Relaxed structures from a DFT study of one He atom in amorphous InGaZnO4

They can include metastable forms, forms that only their symmetry keeps from distorting, and reference structures, such as a clean host or a free molecule. Many lattices were held, and may come from another functional. Learned potentials proposed many of the starting structures, and made any amorphous part.

A cell of the film with one added He (15 Ga, 1 He, 15 In, 60 O and 15 Zn atoms), relaxed in r2SCAN+rVV10:
106
Lattice="10.6011 -0.0591 0.396 -0.0658 11.1756 0.1411 0.3938 0.1382 10.859" pbc="T T T"
O 0.204 2.705 0.526
Zn 2.393 8.948 0.508
Ga 9.224 3.666 0.765
In 9.812 7.118 0.891
Zn 5.81 2.938 0.984
O 5.961 4.912 0.952
Ga 0.609 0.941 1.078
O 3.478 7.286 1.194
O 9.359 9.182 1.217
Zn 2.286 5.757 1.358
Zn 2.989 2.479 1.532
O 4.406 0.039 1.848
O 7.125 1.833 1.95
Ga 6.823 8.026 1.935
O 0.507 6.419 2.041
O 8.112 6.744 2.044
O 9.69 0.434 2.346
O 1.845 1.094 2.497
O 4.572 2.836 2.528
O 2.213 4.136 2.453
O 2.168 9.135 2.52
O 8.848 3.967 2.553
O 7 9.684 2.68
In 6.948 5.181 2.842
Zn 5.571 1.212 2.92
Ga 8.893 9.959 2.853
In 0.233 4.494 3.01
O 5.577 7.143 3.039
Ga 3.783 7.86 2.953
Ga 2.965 10.732 3.103
In 8.595 1.835 3.416
In 0.808 7.815 3.634
Zn 3.663 4.055 3.832
O 2.817 6.649 3.979
O 9.639 8.794 4.074
O 4.285 9.353 4.074
Ga 6.15 10.019 4.348
O 10.502 2.568 4.361
Ga 1.383 1.584 4.484
O 5.318 4.833 4.463
O 7.985 11.042 4.648
O 2.549 0.07 4.731
O 0.348 5.78 4.742
O 5.6 0.552 4.775
O 7.703 5.63 4.791
O 2.749 2.771 5.128
O 7.871 2.663 5.172
In 5.626 6.943 5.169
O 6.674 8.708 5.529
Zn 8.572 9.272 5.65
O 1.39 8.37 5.661
Zn 3.045 9.396 5.747
Ga 9.231 5.799 5.757
In 4.045 1.177 6.005
In 6.583 4.033 5.992
In 2.217 6.4 6.022
Zn 7.304 0.974 6.058
O 0.558 1.582 6.307
Zn 9.55 2.662 6.355
O 4.068 7.539 6.569
O 8.998 7.347 6.731
O 5.654 2.392 6.957
Zn 1.977 3.167 6.973
O 9.091 4.428 7.013
O 3.236 4.853 7.029
O 6.202 5.922 7.029
O 9.492 10.022 7.106
O 3.833 10.419 7.237
O 8.486 1.349 7.615
Ga 10.202 0.315 7.831
O 0.939 6.606 7.831
Ga 7.53 7.024 7.802
In 10.652 8.447 7.776
O 3.133 1.765 7.855
Ga 4.531 5.746 7.992
He 6.139 11.143 8.1
In 4.724 8.872 8.289
O 1.011 10.214 8.312
O 6.77 8.588 8.355
O 0.871 3.586 8.489
In 10.026 5.055 8.813
In 4.725 2.654 8.927
In 2.64 11.234 9.087
O 5.373 4.575 9.187
O 8.213 6.102 9.2
O 4.192 7.077 9.255
Zn 2.119 6.757 9.436
O 9.978 0.46 9.731
In 8.076 1.344 9.74
O 9.474 8.552 9.657
Ga 7.705 9.01 9.931
Zn 7.13 4.786 9.995
Ga 1.788 3.599 10.088
O 4.084 10.019 10.057
O 8.511 3.369 10.226
O 6.021 1.835 10.308
O 2.613 5.187 10.414
O 1.325 8.247 10.384
O 7.203 10.677 10.405
O 3.147 2.354 10.464
Ga 10.64 9.934 10.494
O 10.36 5.334 10.888
O 1.554 10.953 10.943
Zn 5.261 6.6 10.96
O 6.586 8.066 11.086
Zn 5.477 11.042 11.132

A cell of the film with one added He (15 Ga, 1 He, 15 In, 60 O and 15 Zn atoms), relaxed in r2SCAN+rVV10:
106
Lattice="10.6011 -0.0591 0.396 -0.0658 11.1756 0.1411 0.3938 0.1382 10.859" pbc="T T T"
O 0.279 2.664 0.449
Zn 2.36 8.939 0.511
Ga 9.332 3.661 0.739
O 5.885 4.933 0.932
In 9.789 7.096 0.924
Zn 5.592 2.987 0.988
Ga 0.548 0.901 1.055
O 3.461 7.297 1.178
O 9.33 9.167 1.221
He 7.276 0.536 1.278
Zn 2.255 5.777 1.305
Zn 2.792 2.498 1.521
O 4.539 0.087 1.938
O 0.524 6.477 2.049
O 8.088 6.58 2.035
Ga 6.836 7.893 1.965
O 9.521 0.512 2.183
O 2.175 4.186 2.432
O 1.78 1.024 2.485
O 6.923 2.616 2.488
O 4.354 2.847 2.498
O 9.065 3.97 2.532
O 2.191 9.157 2.513
O 6.994 9.59 2.649
In 6.986 4.894 2.831
Ga 3.784 7.84 2.947
Ga 8.856 9.988 2.855
O 5.539 7.094 3.042
Zn 5.478 1.435 3.1
In 0.268 4.55 3.072
Ga 3.013 10.744 3.093
In 8.652 1.901 3.469
In 0.822 7.854 3.64
Zn 3.617 4.127 3.826
O 2.815 6.628 3.974
O 9.657 8.838 4.057
O 4.281 9.351 4.057
Ga 6.122 10.006 4.275
O 10.547 2.569 4.393
Ga 1.4 1.565 4.515
O 5.305 4.779 4.499
O 8 11.067 4.532
O 2.6 0.084 4.727
O 5.625 0.528 4.817
O 7.707 5.564 4.766
O 0.35 5.825 4.771
O 2.758 2.778 5.132
In 5.68 6.903 5.144
O 7.92 2.644 5.261
O 6.681 8.717 5.474
Zn 8.552 9.258 5.625
O 1.421 8.397 5.654
Ga 9.218 5.782 5.752
Zn 3.106 9.389 5.751
In 4.053 1.171 6.034
In 6.578 3.996 6.014
In 2.262 6.434 6.027
Zn 7.298 0.931 6.055
O 0.579 1.553 6.328
Zn 9.59 2.655 6.399
O 4.106 7.575 6.541
O 8.988 7.33 6.726
O 5.681 2.329 6.989
Zn 2.008 3.196 6.954
O 9.129 4.428 7.03
O 3.253 4.872 7.036
O 6.218 5.905 7.019
O 9.518 10.02 7.04
O 3.858 10.436 7.265
O 8.494 1.303 7.585
In 10.652 8.448 7.746
Ga 10.219 0.278 7.83
O 0.971 6.634 7.82
Ga 7.542 6.984 7.823
O 3.13 1.776 7.863
Ga 4.564 5.722 8.011
O 6.785 8.554 8.334
In 4.757 8.889 8.3
O 1.008 10.208 8.304
O 0.879 3.594 8.449
In 10.07 5.1 8.793
In 4.756 2.611 8.94
O 5.429 4.523 9.143
In 2.629 11.239 9.09
O 8.226 6.064 9.219
O 4.219 7.075 9.245
Zn 2.139 6.767 9.435
In 8.043 1.338 9.647
O 9.456 8.555 9.628
O 9.93 0.413 9.723
Ga 7.689 9.015 9.919
Ga 1.838 3.58 10.017
Zn 7.158 4.75 10.05
O 4.054 10.016 10.078
O 7.06 10.685 10.189
O 8.513 3.309 10.316
O 6.042 1.851 10.39
O 3.176 2.325 10.44
O 2.655 5.169 10.372
O 1.297 8.231 10.383
Ga 10.624 9.894 10.486
O 10.419 5.343 10.857
O 1.524 10.927 10.934
Zn 5.268 6.62 10.971
O 6.612 8.07 11.1
Zn 5.437 11.032 11.154

A cell of the film with one added He (15 Ga, 1 He, 15 In, 60 O and 15 Zn atoms), relaxed in r2SCAN+rVV10:
106
Lattice="10.6011 -0.0591 0.396 -0.0658 11.1756 0.1411 0.3938 0.1382 10.859" pbc="T T T"
Zn 2.486 8.845 0.448
O 0.258 2.749 0.635
Zn 6.015 2.997 0.829
Ga 9.23 3.622 0.799
O 5.922 4.919 0.968
In 9.886 7.133 1.003
Ga 0.665 0.953 1.095
O 3.556 7.195 1.139
O 9.307 9.161 1.197
Zn 3.094 2.456 1.584
Zn 2.264 5.811 1.693
O 4.418 0.106 1.843
O 7.179 1.789 1.87
O 8.01 6.582 1.859
Ga 6.8 8.007 1.92
O 0.434 6.392 2.161
O 9.738 0.411 2.333
O 2.213 9.118 2.449
O 1.893 1.084 2.519
O 4.705 2.939 2.479
O 8.825 3.927 2.591
O 2.223 4.074 2.573
O 6.981 9.662 2.64
Ga 8.873 9.97 2.836
Zn 5.611 1.281 2.885
In 6.841 5.061 2.924
Ga 3.831 7.837 2.899
In 0.21 4.398 3.048
O 5.606 7.106 3.054
Ga 3 10.707 3.093
In 8.598 1.788 3.393
In 0.825 7.89 3.633
Zn 3.718 3.943 3.909
O 2.745 6.671 3.857
O 9.589 8.725 4.006
O 4.304 9.338 4.022
Ga 6.147 10.024 4.31
O 10.496 2.468 4.391
Ga 1.411 1.517 4.507
O 5.337 4.793 4.542
O 7.991 11.017 4.579
O 5.606 0.558 4.739
O 0.347 5.671 4.781
O 7.715 5.658 4.781
O 2.483 11.158 4.877
O 7.832 2.631 5.124
O 2.801 2.662 5.133
In 5.701 6.928 5.176
O 6.682 8.73 5.502
Zn 8.575 9.255 5.625
O 1.409 8.333 5.652
Zn 3.096 9.336 5.747
Ga 9.24 5.775 5.775
In 2.137 6.34 5.942
Zn 7.264 0.956 6.042
In 4.075 1.13 6.031
In 6.669 4.031 6.088
Zn 9.541 2.602 6.303
O 0.606 1.605 6.356
O 4.071 7.463 6.467
O 8.985 7.35 6.688
O 3.171 4.805 6.862
O 5.689 2.375 6.983
Zn 1.983 3.127 7.017
O 8.994 4.36 6.984
O 9.652 10.018 6.953
O 6.191 5.915 7.065
O 3.895 10.388 7.226
O 8.505 1.28 7.544
Ga 10.251 0.269 7.806
Ga 4.387 5.814 7.832
O 0.834 6.512 7.801
Ga 7.541 7.032 7.789
In 10.658 8.401 7.77
O 3.171 1.742 7.882
O 6.794 8.626 8.305
In 4.739 8.868 8.339
O 1.061 10.17 8.303
O 0.959 3.625 8.589
In 4.745 2.707 8.921
In 9.906 4.859 8.872
O 8.244 6.078 9.142
O 3.874 7.128 9.093
In 2.652 11.223 9.098
O 4.974 4.692 9.213
Zn 1.944 6.713 9.411
He 6.038 6.675 9.416
O 9.486 8.614 9.589
O 9.976 0.415 9.682
In 8.103 1.381 9.666
Ga 7.741 9.106 9.879
O 4.107 10.026 10.08
O 8.632 3.337 10.2
Ga 1.847 3.643 10.2
O 6.049 1.869 10.259
O 7.151 10.739 10.298
O 1.3 8.258 10.426
O 3.191 2.396 10.524
Ga 10.664 9.918 10.49
O 2.544 5.289 10.649
Zn 4.586 5.831 10.791
O 10.269 5.367 10.941
Zn 7.628 6.109 10.889
O 1.552 10.976 10.928
O 6.777 8.007 11.019
Zn 5.478 11.142 11.113

A cell of the film with one added He (15 Ga, 1 He, 15 In, 60 O and 15 Zn atoms), relaxed in r2SCAN+rVV10:
106
Lattice="10.6011 -0.0591 0.396 -0.0658 11.1756 0.1411 0.3938 0.1382 10.859" pbc="T T T"
Zn 2.456 8.907 0.475
O 0.269 2.778 0.655
Ga 9.244 3.659 0.816
Zn 5.968 2.998 0.867
O 5.867 4.916 1.021
In 9.859 7.146 0.965
Ga 0.652 0.978 1.108
O 3.531 7.253 1.158
O 9.303 9.179 1.21
Zn 3.064 2.498 1.588
Zn 2.251 5.841 1.646
O 7.967 6.607 1.773
O 4.423 0.094 1.865
O 7.159 1.808 1.895
Ga 6.757 8.033 1.875
O 0.423 6.422 2.137
O 9.724 0.429 2.34
O 1.884 1.111 2.529
O 4.669 2.921 2.517
O 2.187 9.149 2.48
O 8.821 3.964 2.6
O 2.212 4.122 2.561
O 6.97 9.669 2.633
Ga 8.862 9.981 2.85
Zn 5.598 1.28 2.911
In 6.857 5.115 2.916
Ga 3.81 7.869 2.92
In 0.208 4.442 3.057
O 5.597 7.145 3.05
Ga 2.986 10.736 3.111
In 8.594 1.813 3.4
In 0.809 7.886 3.65
Zn 3.692 3.989 3.9
O 2.751 6.693 3.89
O 9.575 8.734 4.023
O 4.288 9.36 4.052
Ga 6.138 10.04 4.308
O 10.489 2.51 4.395
Ga 1.399 1.556 4.52
O 5.315 4.845 4.513
O 7.985 11.028 4.571
O 5.61 0.571 4.773
O 7.717 5.671 4.78
O 0.346 5.75 4.768
O 2.487 11.21 4.894
O 7.831 2.643 5.144
O 2.771 2.723 5.153
In 5.672 6.968 5.175
O 6.669 8.753 5.508
Zn 8.561 9.259 5.637
O 1.397 8.367 5.672
Ga 9.239 5.806 5.784
Zn 3.073 9.38 5.771
In 4.066 1.179 6.045
In 6.616 4.045 6.024
In 2.151 6.378 5.975
Zn 7.265 0.96 6.051
Zn 9.535 2.626 6.32
O 0.583 1.61 6.359
O 4.07 7.5 6.506
O 8.96 7.36 6.723
O 3.186 4.85 6.925
O 5.636 2.436 6.976
Zn 1.98 3.164 7.028
O 9.067 4.395 6.987
O 6.19 5.919 7.037
O 9.593 10.026 6.998
O 3.878 10.429 7.244
O 8.478 1.305 7.567
Ga 10.22 0.289 7.817
O 0.848 6.548 7.821
Ga 7.507 7.016 7.813
In 10.638 8.419 7.786
O 3.162 1.784 7.9
Ga 4.428 5.862 7.865
O 6.777 8.614 8.312
O 1.037 10.193 8.312
In 4.742 8.925 8.361
He 7.191 3.769 8.495
O 0.956 3.636 8.594
In 4.724 2.788 8.94
In 9.915 4.884 8.887
O 3.95 7.173 9.14
In 2.63 11.262 9.096
O 8.211 6.068 9.163
O 5.067 4.774 9.251
Zn 1.975 6.757 9.417
O 9.466 8.602 9.624
O 9.955 0.423 9.697
In 8.091 1.392 9.707
Ga 7.716 9.105 9.878
O 4.082 10.072 10.091
O 8.653 3.341 10.237
Ga 1.835 3.695 10.208
O 6.032 1.898 10.259
O 7.128 10.74 10.306
O 1.298 8.29 10.425
O 3.192 2.453 10.528
Ga 10.654 9.935 10.502
O 2.586 5.326 10.617
Zn 4.645 5.985 10.763
Zn 7.451 6.108 10.832
O 10.338 5.368 10.934
O 1.542 11.006 10.936
O 6.67 8.007 10.975
Zn 5.451 11.176 11.113
